Relaxed structures: Ni6AlSi

In Ni6AlSi, every Ni atom was replaced by Cr, Ru or Os. Each began in the structure of Ni6AlSi, and the atoms and the lattice relaxed within its symmetry.

Ni6AlSi (P4/mmm), spin-polarized, relaxed in r2SCAN (our DFT code):
{"group": "P4/mmm", "cell": {"a": 3.497, "c": 6.986}, "sites": [["Al", "1c", 0.5, 0.5, 0], ["Ni", "1a", 0, 0, 0], ["Ni", "1b", 0, 0, 0.5], ["Ni", "4i", 0, 0.5, 0.257], ["Si", "1d", 0.5, 0.5, 0.5]]}

Ni6AlSi (P4/mmm), spin-polarized, relaxed in PBEsol (our DFT code):
{"group": "P4/mmm", "cell": {"a": 3.493, "c": 6.965}, "sites": [["Al", "1c", 0.5, 0.5, 0], ["Ni", "1a", 0, 0, 0], ["Ni", "1b", 0, 0, 0.5], ["Ni", "4i", 0, 0.5, 0.2572], ["Si", "1d", 0.5, 0.5, 0.5]]}

Ni6AlSi (P4/mmm), spin-polarized, relaxed in optB88-vdW (VASP):
{"group": "P4/mmm", "cell": {"a": 3.536, "c": 7.054}, "sites": [["Al", "1c", 0.5, 0.5, 0], ["Ni", "1a", 0, 0, 0], ["Ni", "1b", 0, 0, 0.5], ["Ni", "4i", 0, 0.5, 0.2564], ["Si", "1d", 0.5, 0.5, 0.5]]}

Ni6AlSi (P4/mmm), spin-polarized, relaxed in r2SCAN+rVV10 (our DFT code):
{"group": "P4/mmm", "cell": {"a": 3.487, "c": 6.967}, "sites": [["Al", "1c", 0.5, 0.5, 0], ["Ni", "1a", 0, 0, 0], ["Ni", "1b", 0, 0, 0.5], ["Ni", "4i", 0, 0.5, 0.2568], ["Si", "1d", 0.5, 0.5, 0.5]]}

Ni6AlSi (P4/mmm), spin-polarized, relaxed in MS-PBEl (VASP):
{"group": "P4/mmm", "cell": {"a": 3.496, "c": 6.988}, "sites": [["Al", "1c", 0.5, 0.5, 0], ["Ni", "1a", 0, 0, 0], ["Ni", "1b", 0, 0, 0.5], ["Ni", "4i", 0, 0.5, 0.2574], ["Si", "1d", 0.5, 0.5, 0.5]]}

Ni6AlSi (P4/mmm), spin-polarized, relaxed in HSE06 (our DFT code) (doubtful):
{"group": "P4/mmm", "cell": {"a": 3.525, "c": 7.024}, "sites": [["Al", "1c", 0.5, 0.5, 0], ["Ni", "1a", 0, 0, 0], ["Ni", "1b", 0, 0, 0.5], ["Ni", "4i", 0, 0.5, 0.256], ["Si", "1d", 0.5, 0.5, 0.5]]}

Ni6AlSi (P4/mmm), spin-polarized, relaxed in LDA (SIESTA):
{"group": "P4/mmm", "cell": {"a": 3.463, "c": 6.905}, "sites": [["Al", "1c", 0.5, 0.5, 0], ["Ni", "1a", 0, 0, 0], ["Ni", "1b", 0, 0, 0.5], ["Ni", "4i", 0, 0.5, 0.2566], ["Si", "1d", 0.5, 0.5, 0.5]]}

Cr6AlSi (P4/mmm), spin-polarized, relaxed in optB88-vdW (VASP) (doubtful):
{"group": "P4/mmm", "cell": {"a": 4.04, "c": 5.978}, "sites": [["Al", "1c", 0.5, 0.5, 0], ["Cr", "1a", 0, 0, 0], ["Cr", "1b", 0, 0, 0.5], ["Cr", "4i", 0, 0.5, 0.2551], ["Si", "1d", 0.5, 0.5, 0.5]]}

Cr6AlSi (P4/mmm), spin-polarized, relaxed in r2SCAN+rVV10 (our DFT code) (doubtful):
{"group": "P4/mmm", "cell": {"a": 4.112, "c": 5.962}, "sites": [["Al", "1c", 0.5, 0.5, 0], ["Cr", "1a", 0, 0, 0], ["Cr", "1b", 0, 0, 0.5], ["Cr", "4i", 0, 0.5, 0.2552], ["Si", "1d", 0.5, 0.5, 0.5]]}

Ru6AlSi (P4/mmm), unstable to distortion according to a learned potential, relaxed in r2SCAN (our DFT code):
{"group": "P4/mmm", "cell": {"a": 3.791, "c": 7.51}, "sites": [["Al", "1c", 0.5, 0.5, 0], ["Ru", "1a", 0, 0, 0], ["Ru", "1b", 0, 0, 0.5], ["Ru", "4i", 0, 0.5, 0.2558], ["Si", "1d", 0.5, 0.5, 0.5]]}

Ru6AlSi (P4/mmm), unstable to distortion according to a learned potential, relaxed in PBEsol (our DFT code):
{"group": "P4/mmm", "cell": {"a": 3.775, "c": 7.493}, "sites": [["Al", "1c", 0.5, 0.5, 0], ["Ru", "1a", 0, 0, 0], ["Ru", "1b", 0, 0, 0.5], ["Ru", "4i", 0, 0.5, 0.2554], ["Si", "1d", 0.5, 0.5, 0.5]]}

Ru6AlSi (P4/mmm), unstable to distortion according to a learned potential, relaxed in optB88-vdW (VASP):
{"group": "P4/mmm", "cell": {"a": 3.819, "c": 7.563}, "sites": [["Al", "1c", 0.5, 0.5, 0], ["Ru", "1a", 0, 0, 0], ["Ru", "1b", 0, 0, 0.5], ["Ru", "4i", 0, 0.5, 0.2548], ["Si", "1d", 0.5, 0.5, 0.5]]}

Ru6AlSi (P4/mmm), unstable to distortion according to a learned potential, relaxed in r2SCAN+rVV10 (our DFT code):
{"group": "P4/mmm", "cell": {"a": 3.782, "c": 7.494}, "sites": [["Al", "1c", 0.5, 0.5, 0], ["Ru", "1a", 0, 0, 0], ["Ru", "1b", 0, 0, 0.5], ["Ru", "4i", 0, 0.5, 0.2557], ["Si", "1d", 0.5, 0.5, 0.5]]}

Os6AlSi (P4/mmm), unstable to distortion according to a learned potential, relaxed in PBEsol (our DFT code):
{"group": "P4/mmm", "cell": {"a": 3.813, "c": 7.607}, "sites": [["Al", "1c", 0.5, 0.5, 0], ["Os", "1a", 0, 0, 0], ["Os", "1b", 0, 0, 0.5], ["Os", "4i", 0, 0.5, 0.254], ["Si", "1d", 0.5, 0.5, 0.5]]}

Os6AlSi (P4/mmm), unstable to distortion according to a learned potential, relaxed in optB88-vdW (VASP):
{"group": "P4/mmm", "cell": {"a": 3.857, "c": 7.713}, "sites": [["Al", "1c", 0.5, 0.5, 0], ["Os", "1a", 0, 0, 0], ["Os", "1b", 0, 0, 0.5], ["Os", "4i", 0, 0.5, 0.2532], ["Si", "1d", 0.5, 0.5, 0.5]]}

Os6AlSi (P4/mmm), unstable to distortion according to a learned potential, relaxed in r2SCAN+rVV10 (our DFT code):
{"group": "P4/mmm", "cell": {"a": 3.813, "c": 7.613}, "sites": [["Al", "1c", 0.5, 0.5, 0], ["Os", "1a", 0, 0, 0], ["Os", "1b", 0, 0, 0.5], ["Os", "4i", 0, 0.5, 0.2542], ["Si", "1d", 0.5, 0.5, 0.5]]}

Os6AlSi (P4/mmm), unstable to distortion according to a learned potential, relaxed in MS-PBEl (VASP):
{"group": "P4/mmm", "cell": {"a": 3.813, "c": 7.599}, "sites": [["Al", "1c", 0.5, 0.5, 0], ["Os", "1a", 0, 0, 0], ["Os", "1b", 0, 0, 0.5], ["Os", "4i", 0, 0.5, 0.2542], ["Si", "1d", 0.5, 0.5, 0.5]]}

Os6AlSi (P4/mmm), unstable to distortion according to a learned potential, relaxed in HSE06 (our DFT code):
{"group": "P4/mmm", "cell": {"a": 3.831, "c": 7.5}, "sites": [["Al", "1c", 0.5, 0.5, 0], ["Os", "1a", 0, 0, 0], ["Os", "1b", 0, 0, 0.5], ["Os", "4i", 0, 0.5, 0.2553], ["Si", "1d", 0.5, 0.5, 0.5]]}

Os6AlSi (P4/mmm), unstable to distortion according to a learned potential, relaxed in LDA (SIESTA):
{"group": "P4/mmm", "cell": {"a": 3.797, "c": 7.584}, "sites": [["Al", "1c", 0.5, 0.5, 0], ["Os", "1a", 0, 0, 0], ["Os", "1b", 0, 0, 0.5], ["Os", "4i", 0, 0.5, 0.2536], ["Si", "1d", 0.5, 0.5, 0.5]]}

Os6AlSi (P4/mmm), held on the lattice of Ni6AlSi, relaxed in r2SCAN (our DFT code):
{"group": "P4/mmm", "cell": {"a": 3.497, "c": 6.985}, "sites": [["Al", "1c", 0.5, 0.5, 0], ["Os", "1a", 0, 0, 0], ["Os", "1b", 0, 0, 0.5], ["Os", "4i", 0, 0.5, 0.252], ["Si", "1d", 0.5, 0.5, 0.5]]}

Os6AlSi (P4/mmm), held on the lattice of Ni6AlSi, relaxed in PBEsol (our DFT code):
{"group": "P4/mmm", "cell": {"a": 3.493, "c": 6.965}, "sites": [["Al", "1c", 0.5, 0.5, 0], ["Os", "1a", 0, 0, 0], ["Os", "1b", 0, 0, 0.5], ["Os", "4i", 0, 0.5, 0.2519], ["Si", "1d", 0.5, 0.5, 0.5]]}

Os6AlSi (P4/mmm), held on the lattice of Ni6AlSi, relaxed in optB88-vdW (VASP):
{"group": "P4/mmm", "cell": {"a": 3.536, "c": 7.054}, "sites": [["Al", "1c", 0.5, 0.5, 0], ["Os", "1a", 0, 0, 0], ["Os", "1b", 0, 0, 0.5], ["Os", "4i", 0, 0.5, 0.2516], ["Si", "1d", 0.5, 0.5, 0.5]]}

Os6AlSi (P4/mmm), held on the lattice of Ni6AlSi, relaxed in r2SCAN+rVV10 (our DFT code):
{"group": "P4/mmm", "cell": {"a": 3.487, "c": 6.967}, "sites": [["Al", "1c", 0.5, 0.5, 0], ["Os", "1a", 0, 0, 0], ["Os", "1b", 0, 0, 0.5], ["Os", "4i", 0, 0.5, 0.252], ["Si", "1d", 0.5, 0.5, 0.5]]}

Os6AlSi (P4/mmm), held on the lattice of Ni6AlSi, relaxed in HSE06 (our DFT code):
{"group": "P4/mmm", "cell": {"a": 3.525, "c": 7.024}, "sites": [["Al", "1c", 0.5, 0.5, 0], ["Os", "1a", 0, 0, 0], ["Os", "1b", 0, 0, 0.5], ["Os", "4i", 0, 0.5, 0.2523], ["Si", "1d", 0.5, 0.5, 0.5]]}
